Relaxed structures: C2 Ni5Ge3(100) on I4/mmm Ca4As2O(001)

1 cell of Ni5Ge3(100) on 2 of Ca4As2O(001), with [010] along [1-10]; the film is strained by +1.9% and −3.8% in the plane and +1.0% along its normal. The learned potential PET-MAD placed the film on the substrate, for up to three pairs of terminations. DFT then relaxed up to 6 Å on each side of the interface, with the rest of the substrate held and the rest of the film rigid, and the same atoms of each slab alone.

The interface (12 As, 24 Ca, 18 Ge, 30 Ni and 6 O atoms), relaxed in r2SCAN+rVV10:
90
Lattice="4.5304 4.5304 0 -4.5304 4.5304 0 0 0 48" pbc="T T F"
Ca 0.002 0.004 6.538
Ca 0.002 4.535 6.538
As 2.263 2.263 6.944
As 2.263 6.793 6.944
O -0.001 4.529 9.009
O 4.53 4.529 9.009
Ca -0.003 2.265 9.059
Ca -2.268 4.53 9.056
Ca 2.263 4.53 9.056
Ca -0.003 6.795 9.059
As -2.265 2.265 11.157
As 2.265 2.265 11.157
Ca 0 0 11.686
Ca 0 4.53 11.686
Ca -2.265 2.265 14.102
Ca 2.265 2.265 14.102
As 0 0 14.631
As 0 4.53 14.631
O -2.265 2.265 16.733
Ca 0 2.265 16.733
O 2.265 2.265 16.733
Ca -2.265 4.53 16.733
Ca 2.265 4.53 16.733
Ca 0 6.795 16.733
As 0 0 18.836
As 0 4.53 18.836
Ca -2.265 2.265 19.365
Ca 2.265 2.265 19.365
Ca 0 0 21.781
Ca 0 4.53 21.781
As -2.265 2.265 22.31
As 2.265 2.265 22.31
O -0.003 0.002 24.287
O -0.001 4.534 24.288
Ca 2.263 4.549 24.349
Ca -0.018 6.798 24.349
Ca -0.002 2.268 24.378
Ca -2.267 4.533 24.379
As 2.262 2.299 26.426
As 2.233 6.799 26.429
Ca 0.117 4.542 27.059
Ca -0.012 8.945 27.061
Ni 1.794 2.572 28.704
Ni -2.555 2.754 28.704
Ge -0.412 1.983 29.334
Ge -1.968 4.959 29.334
Ni 2.489 4.858 29.387
Ni -0.306 6.581 29.389
Ni -4.118 4.312 30.048
Ni 0.233 4.129 30.053
Ni 1.204 1.93 31.031
Ni -1.921 3.346 31.032
Ge 3.014 3.29 30.994
Ge 1.255 6.059 31.002
Ni -0.945 5.548 31.816
Ni 3.527 5.495 31.81
Ge -0.088 3.362 32.482
Ge -3.358 4.627 32.482
Ni 2.13 2.528 33.196
Ni 2.019 6.95 33.199
Ge 2.701 4.693 33.869
Ge -0.147 6.372 33.886
Ni -0.117 1.618 34.102
Ni -1.63 4.679 34.101
Ni -3.835 3.848 34.817
Ni 0.682 3.863 34.786
Ni 2.988 3.052 35.501
Ni 1.521 6.077 35.498
Ge -1.311 3.032 35.727
Ge -3.008 5.867 35.738
Ni -0.661 0.717 36.443
Ni -0.695 5.224 36.431
Ge 1.516 4.382 37.078
Ge 0.164 7.558 37.079
Ni -2.129 2.249 37.773
Ni -2.212 6.685 37.788
Ge 0.082 1.484 38.571
Ge -1.463 4.473 38.57
Ni 3.05 4.301 38.845
Ni 0.275 6.018 38.845
Ni 0.718 3.607 39.194
Ni -3.595 3.831 39.19
Ni -1.543 2.661 40.16
Ni -2.654 6.082 40.171
Ge 1.76 5.305 40.682
Ge -0.768 7.315 40.658
Ni -0.371 0.565 40.975
Ni -0.554 4.917 40.966
Ge 0.373 2.8 41.533
Ge -2.784 4.163 41.531

The strained slab of C2 Ni5Ge3(100) alone (18 Ge and 30 Ni atoms), relaxed in r2SCAN+rVV10:
48
Lattice="4.5304 4.5304 0 -4.5304 4.5304 0 0 0 25.92" pbc="T T F"
Ni 1.821 2.634 6.622
Ni -2.611 2.732 6.626
Ge -0.402 1.967 6.879
Ge -1.948 4.955 6.88
Ni 2.493 4.883 7.149
Ni -0.329 6.583 7.149
Ni 0.193 4.147 7.76
Ni -4.133 4.357 7.751
Ge 2.989 3.288 8.728
Ge 1.263 6.094 8.732
Ni 1.087 1.975 8.78
Ni -1.966 3.476 8.785
Ni 3.484 5.503 9.551
Ni -0.944 5.599 9.559
Ge -0.135 3.403 10.211
Ge -3.396 4.681 10.216
Ni 2.097 2.563 10.918
Ni 1.987 6.986 10.92
Ge 2.668 4.728 11.607
Ge -0.177 6.409 11.627
Ni -0.149 1.655 11.833
Ni -1.662 4.715 11.832
Ni -3.866 3.884 12.549
Ni 0.651 3.899 12.518
Ni 2.957 3.088 13.233
Ni 1.489 6.113 13.229
Ge -1.342 3.068 13.458
Ge -3.039 5.903 13.47
Ni -0.693 0.753 14.175
Ni -0.726 5.26 14.162
Ge 1.484 4.418 14.81
Ge 0.133 7.594 14.811
Ni -2.16 2.285 15.505
Ni -2.244 6.721 15.519
Ge 0.05 1.52 16.303
Ge -1.495 4.509 16.301
Ni 3.018 4.337 16.577
Ni 0.244 6.054 16.577
Ni 0.687 3.643 16.926
Ni -3.626 3.867 16.922
Ni -1.574 2.697 17.892
Ni -2.686 6.118 17.902
Ge 1.729 5.341 18.414
Ge -0.8 7.351 18.389
Ni -0.403 0.601 18.707
Ni -0.586 4.953 18.697
Ge 0.341 2.836 19.264
Ge -2.816 4.199 19.263

The interface (12 As, 24 Ca, 18 Ge, 30 Ni and 6 O atoms), relaxed in r2SCAN+rVV10:
90
Lattice="4.5304 4.5304 0 -4.5304 4.5304 0 0 0 50.4" pbc="T T F"
Ca 0.002 0.004 7.542
Ca 0.002 4.535 7.542
As 2.263 2.263 7.948
As 2.263 6.793 7.948
O -0.001 4.529 10.013
O 4.53 4.529 10.013
Ca -0.003 2.265 10.062
Ca -2.268 4.53 10.06
Ca 2.263 4.53 10.06
Ca -0.003 6.795 10.062
As -2.265 2.265 12.161
As 2.265 2.265 12.161
Ca 0 0 12.69
Ca 0 4.53 12.69
Ca -2.265 2.265 15.105
Ca 2.265 2.265 15.105
As 0 0 15.635
As 0 4.53 15.635
O -2.265 2.265 17.737
Ca 0 2.265 17.737
O 2.265 2.265 17.737
Ca -2.265 4.53 17.737
Ca 2.265 4.53 17.737
Ca 0 6.795 17.737
As 0 0 19.84
As 0 4.53 19.84
Ca -2.265 2.265 20.369
Ca 2.265 2.265 20.369
Ca 0 0 22.784
Ca 0 4.53 22.784
As -2.265 2.265 23.314
As 2.265 2.265 23.314
O -0.004 4.532 25.145
Ca 2.236 4.548 25.332
Ca 0.015 6.769 25.34
Ca -0.014 2.292 25.403
Ca -2.243 4.543 25.424
O 4.521 4.528 25.368
As -2.264 2.283 27.475
As 2.264 2.326 27.474
Ca -0.144 8.872 27.841
Ca 0.271 4.488 28.509
Ge -2.824 5.411 29.634
Ni -2.193 3.099 29.75
Ni 2.623 3.012 29.915
Ge 2.979 5.285 30.336
Ge 0.319 7.018 30.69
Ni 0.151 2.184 30.846
Ni -1.025 5.241 30.987
Ni 1.179 4.31 31.64
Ni -3.161 4.346 31.849
Ni 2.158 6.532 32.133
Ni 3.507 3.797 32.218
Ge 2.008 2.045 32.382
Ge -0.839 3.634 32.573
Ni -0.127 5.911 33.217
Ni -0.104 1.361 33.265
Ge 1.993 5.003 33.892
Ge 0.597 8.213 33.962
Ni 2.79 2.807 34.536
Ni -1.716 2.821 34.57
Ge 0.636 2.184 35.304
Ge -1.062 5.024 35.28
Ni 3.676 5.019 35.523
Ni 0.658 6.488 35.524
Ni -3.073 4.202 36.208
Ni 1.471 4.187 36.24
Ni -0.767 3.392 36.923
Ni -2.234 6.417 36.92
Ge -0.535 7.902 37.149
Ge 2.298 6.206 37.16
Ni 0.128 1.031 37.9
Ni 0.122 5.597 37.91
Ge 0.971 3.407 38.514
Ge -2.183 4.699 38.474
Ni -1.524 2.462 39.175
Ni -1.446 7.013 39.265
Ge 3.847 4.813 39.969
Ge 0.866 6.36 40.048
Ni 0.793 2.009 40.326
Ni -0.581 4.468 40.254
Ni -2.97 4.048 40.579
Ni 1.798 4.194 40.759
Ni -0.602 7.676 41.534
Ni -1.713 1.932 41.579
Ge -1.931 5.856 41.828
Ge 0.107 3.212 42.313
Ni 0.417 5.553 42.289
Ni 0.422 0.768 42.399
Ge 1.279 7.682 42.901

The strained slab of C2 Ni5Ge3(100) alone (18 Ge and 30 Ni atoms), relaxed in r2SCAN+rVV10:
48
Lattice="4.5304 4.5304 0 -4.5304 4.5304 0 0 0 26.88" pbc="T T F"
Ge -2.864 5.259 6.723
Ni -1.989 3.116 7.319
Ni 2.513 2.893 7.386
Ge 2.89 5.252 7.484
Ge 0.326 7.117 7.732
Ni 0.192 2.041 8.08
Ni -1.01 5.318 8.148
Ni 1.149 4.279 8.877
Ni -3.174 4.396 9.035
Ni 3.518 3.839 9.441
Ni 2 6.523 9.438
Ge -2.488 6.565 9.647
Ge -0.894 3.589 9.664
Ni -0.182 5.831 10.45
Ni -0.11 1.373 10.47
Ge 1.97 4.962 11.13
Ge 0.613 8.182 11.148
Ni -1.7 2.833 11.772
Ni -1.713 7.331 11.77
Ge 0.637 2.177 12.518
Ge -1.06 5.018 12.493
Ni 3.677 5.012 12.736
Ni 0.66 6.482 12.737
Ni -3.072 4.196 13.421
Ni 1.472 4.181 13.453
Ni -0.765 3.385 14.136
Ni -2.233 6.41 14.133
Ge 2.299 6.199 14.373
Ge -0.534 7.895 14.362
Ni 0.129 1.024 15.113
Ni 0.123 5.591 15.123
Ge 0.972 3.4 15.727
Ge -2.181 4.693 15.687
Ni -1.523 2.456 16.388
Ni -1.445 7.006 16.478
Ge 3.849 4.806 17.182
Ge 0.867 6.354 17.261
Ni 0.794 2.003 17.54
Ni -0.58 4.462 17.468
Ni -2.968 4.042 17.793
Ni 1.799 4.188 17.972
Ni -0.601 7.669 18.747
Ni -1.712 1.926 18.793
Ge -1.93 5.849 19.041
Ge 0.109 3.205 19.526
Ni 0.418 5.546 19.502
Ni 0.424 0.762 19.612
Ge 1.28 7.676 20.114

The interface (12 As, 24 Ca, 18 Ge, 30 Ni and 6 O atoms), relaxed in r2SCAN+rVV10:
90
Lattice="4.5304 4.5304 0 -4.5304 4.5304 0 0 0 48" pbc="T T F"
Ca 0.002 0.004 6.628
Ca 0.002 4.535 6.628
As 2.263 2.263 7.034
As 2.263 6.793 7.034
Ca -0.003 2.265 9.149
Ca -2.268 4.53 9.146
O -0.001 4.529 9.099
Ca 2.263 4.53 9.146
O 4.53 4.529 9.099
Ca -0.003 6.795 9.149
As -2.265 2.265 11.247
As 2.265 2.265 11.247
Ca 0 0 11.776
Ca 0 4.53 11.776
Ca -2.265 2.265 14.192
Ca 2.265 2.265 14.192
As 0 0 14.721
As 0 4.53 14.721
O -2.265 2.265 16.824
Ca 0 2.265 16.824
O 2.265 2.265 16.824
Ca -2.265 4.53 16.824
Ca 2.265 4.53 16.824
Ca 0 6.795 16.824
As 0 0 18.926
As 0 4.53 18.926
Ca -2.265 2.265 19.455
Ca 2.265 2.265 19.455
Ca 0 0 21.871
Ca 0 4.53 21.871
As -2.265 2.265 22.4
As 2.265 2.265 22.4
O 0.002 4.534 24.389
Ca 2.263 4.529 24.432
O 4.525 4.527 24.395
Ca 0 6.795 24.433
Ca 0.016 2.267 24.481
Ca -2.265 4.513 24.482
As 2.269 6.778 26.55
As -2.25 6.782 26.559
Ca 4.398 4.518 27.043
Ca 0.026 4.671 27.072
Ge 0.568 2.477 28.924
Ge -2.514 3.939 28.929
Ni 2.81 6.2 28.932
Ni -1.685 6.218 28.955
Ge 3.13 3.893 29.696
Ge 0.633 5.901 29.778
Ni 0.454 0.604 30.216
Ni -0.627 4.048 30.201
Ni 1.494 2.813 31.089
Ni -2.796 3.025 31.113
Ni 2.281 5.189 31.436
Ni -0.675 6.889 31.45
Ge -0.622 2.264 31.833
Ge -2.226 5.178 31.797
Ni 0.085 4.497 32.534
Ni -4.421 4.497 32.568
Ge 2.248 3.669 33.238
Ge 0.874 6.837 33.25
Ni -1.452 1.48 33.873
Ni -1.458 6.003 33.865
Ge -0.797 3.66 34.592
Ge -3.63 5.35 34.617
Ni 0.923 5.124 34.836
Ni -0.591 8.185 34.835
Ni -2.809 2.838 35.521
Ni 1.735 2.823 35.552
Ni -0.503 2.027 36.236
Ni -1.97 5.052 36.233
Ge 2.562 4.842 36.473
Ge -0.271 6.537 36.461
Ni 0.389 4.279 37.13
Ni 0.295 8.718 37.121
Ge 1.25 2.054 37.834
Ge -2.023 3.305 37.828
Ni 3.339 5.654 38.542
Ni -1.086 5.769 38.535
Ni -0.201 3.273 39.258
Ni -3.227 4.757 39.254
Ge 1.129 5.174 39.318
Ge -0.607 7.97 39.321
Ni 1.963 2.392 40.288
Ni -2.355 2.601 40.294
Ni 2.705 4.676 40.928
Ni -0.108 6.386 40.925
Ge -0.224 1.809 41.176
Ge -1.775 4.792 41.175
Ni 0.436 4.034 41.411
Ni -4 4.129 41.408

The strained slab of C2 Ni5Ge3(100) alone (18 Ge and 30 Ni atoms), relaxed in r2SCAN+rVV10:
48
Lattice="4.5304 4.5304 0 -4.5304 4.5304 0 0 0 25.92" pbc="T T F"
Ge 0.644 2.462 6.634
Ge -2.564 3.817 6.633
Ni -1.608 1.72 7.175
Ni -1.789 6.055 7.223
Ge 3.141 3.845 7.389
Ge 0.624 5.835 7.543
Ni 0.481 0.537 8.048
Ni -0.622 3.951 8.025
Ni 1.463 2.8 8.973
Ni -2.824 3.002 8.997
Ni 2.258 5.101 9.288
Ni -0.668 6.961 9.315
Ge -0.642 2.19 9.614
Ge -2.172 5.157 9.57
Ni 0.075 4.446 10.393
Ni -4.366 4.509 10.438
Ge 2.267 3.633 11.092
Ge 0.881 6.803 11.098
Ni -1.439 1.458 11.709
Ni -1.447 5.973 11.694
Ge -0.78 3.638 12.448
Ge -3.613 5.328 12.473
Ni 0.939 5.102 12.692
Ni -0.574 8.163 12.691
Ni -2.792 2.816 13.377
Ni 1.752 2.801 13.408
Ni -0.486 2.006 14.092
Ni -1.953 5.03 14.089
Ge 2.579 4.82 14.329
Ge -0.254 6.516 14.317
Ni 0.405 4.257 14.986
Ni 0.312 8.696 14.977
Ge 1.267 2.033 15.69
Ge -2.006 3.284 15.684
Ni 3.356 5.633 16.398
Ni -1.07 5.747 16.39
Ni -0.185 3.252 17.114
Ni -3.21 4.736 17.11
Ge 1.146 5.153 17.174
Ge -0.59 7.948 17.177
Ni 1.98 2.37 18.143
Ni -2.338 2.58 18.15
Ni 2.722 4.654 18.785
Ni -0.091 6.364 18.781
Ge -0.207 1.787 19.032
Ge -1.758 4.77 19.031
Ni 0.453 4.012 19.267
Ni -3.983 4.107 19.264
